Relaxed crystal structures

TaNb6W3 (P21/m), relaxed in r2SCAN:
{"group": "P2_1/m", "cell": {"a": 7.976, "b": 4.59, "c": 9.787, "beta": 105.29}, "sites": [["Ta", "2e", 0.0484, 0.25, 0.4032], ["Nb", "2e", 0.1595, 0.25, 0.7053], ["Nb", "2e", 0.3541, 0.25, 0.2992], ["Nb", "2e", 0.5492, 0.25, 0.9013], ["Nb", "2e", 0.7413, 0.25, 0.4964], ["Nb", "2e", 0.8521, 0.25, 0.797], ["Nb", "2e", 0.9458, 0.25, 0.0975], ["W", "2e", 0.2506, 0.25, 0.0011], ["W", "2e", 0.4497, 0.25, 0.6003], ["W", "2e", 0.6497, 0.25, 0.1988]]}

TaW2B6 (R-3m), relaxed in r2SCAN:
{"group": "R-3m", "cell": {"a": 3.038, "c": 30.878}, "sites": [["Ta", "3a", 0, 0, 0], ["W", "6c", 0, 0, 0.1053], ["B", "6c", 0, 0, 0.3871], ["B", "6c", 0, 0, 0.2784], ["B", "6c", 0, 0, 0.1771]]}

TiW2B6 (R-3m), relaxed in r2SCAN:
{"group": "R-3m", "cell": {"a": 3.012, "c": 30.576}, "sites": [["Ti", "3a", 0, 0, 0], ["W", "6c", 0, 0, 0.1046], ["B", "6c", 0, 0, 0.3851], ["B", "6c", 0, 0, 0.2804], ["B", "6c", 0, 0, 0.1771]]}

NbW9 (R-3m), relaxed in r2SCAN:
{"group": "R-3m", "cell": {"a": 4.496, "c": 27.552}, "sites": [["Nb", "3a", 0, 0, 0], ["W", "6c", 0, 0, 0.101], ["W", "6c", 0, 0, 0.1996], ["W", "6c", 0, 0, 0.2992], ["W", "6c", 0, 0, 0.4005], ["W", "3b", 0, 0, 0.5]]}

NbW9 (P4/mmm), relaxed in r2SCAN:
{"group": "P4/mmm", "cell": {"a": 3.177, "c": 15.95}, "sites": [["Nb", "1a", 0, 0, 0], ["W", "2h", 0.5, 0.5, 0.1037], ["W", "2g", 0, 0, 0.2017], ["W", "2h", 0.5, 0.5, 0.3019], ["W", "2g", 0, 0, 0.4006], ["W", "1d", 0.5, 0.5, 0.5]]}

TaWCo6 (P-6m2), relaxed in PBEsol:
{"group": "P-6m2", "cell": {"a": 5.071, "c": 4.069}, "sites": [["Ta", "1c", "1/3", "2/3", 0], ["W", "1f", "2/3", "1/3", 0.5], ["Co", "3j", 0.8387, 0.1613, 0], ["Co", "3k", 0.158, 0.842, 0.5]]}

NbW9 (P2/m), relaxed in r2SCAN:
{"group": "P2/m", "cell": {"a": 2.753, "b": 4.497, "c": 13.017, "beta": 94.07}, "sites": [["Nb", "1a", 0, 0, 0], ["W", "2n", 0.7012, 0.5, 0.1023], ["W", "2m", 0.4055, 0, 0.2026], ["W", "2n", 0.1017, 0.5, 0.3016], ["W", "2m", 0.8002, 0, 0.4006], ["W", "1h", 0.5, 0.5, 0.5]]}

NbV2W7 (P2/m), relaxed in r2SCAN:
{"group": "P2/m", "cell": {"a": 2.737, "b": 4.431, "c": 12.859, "beta": 93.99}, "sites": [["Nb", "1a", 0, 0, 0], ["W", "2n", 0.7029, 0.5, 0.104], ["W", "2m", 0.4075, 0, 0.2074], ["W", "2n", 0.1028, 0.5, 0.3059], ["V", "2m", 0.8029, 0, 0.404], ["W", "1h", 0.5, 0.5, 0.5]]}

TaW4 (C2/m), relaxed in r2SCAN:
{"group": "I2/m", "cell": {"a": 2.766, "b": 4.511, "c": 13.041, "beta": 94.15}, "sites": [["Ta", "2a", 0, 0, 0], ["W", "4i", 0.4044, 0, 0.2008], ["W", "4i", 0.8033, 0, 0.3984]]}

NbW9 (Cmmm), relaxed in r2SCAN:
{"group": "Cmmm", "cell": {"a": 22.498, "b": 4.496, "c": 3.179}, "sites": [["Nb", "2a", 0, 0, 0], ["W", "4g", 0.2003, 0, 0], ["W", "4g", 0.3992, 0, 0], ["W", "4h", 0.1018, 0, 0.5], ["W", "4h", 0.2996, 0, 0.5], ["W", "2c", 0.5, 0, 0.5]]}

NbW9 (P-1), relaxed in r2SCAN:
{"group": "P-1", "cell": {"a": 5.273, "b": 5.274, "c": 6.359, "alpha": 107.54, "beta": 107.58, "gamma": 84.76}, "sites": [["Nb", "1a", 0, 0, 0], ["W", "2i", 0.5991, 0.7993, 0.1005], ["W", "2i", 0.2022, 0.5994, 0.2014], ["W", "2i", 0.7997, 0.4018, 0.3014], ["W", "2i", 0.4013, 0.2017, 0.4016], ["W", "1b", 0, 0, 0.5]]}
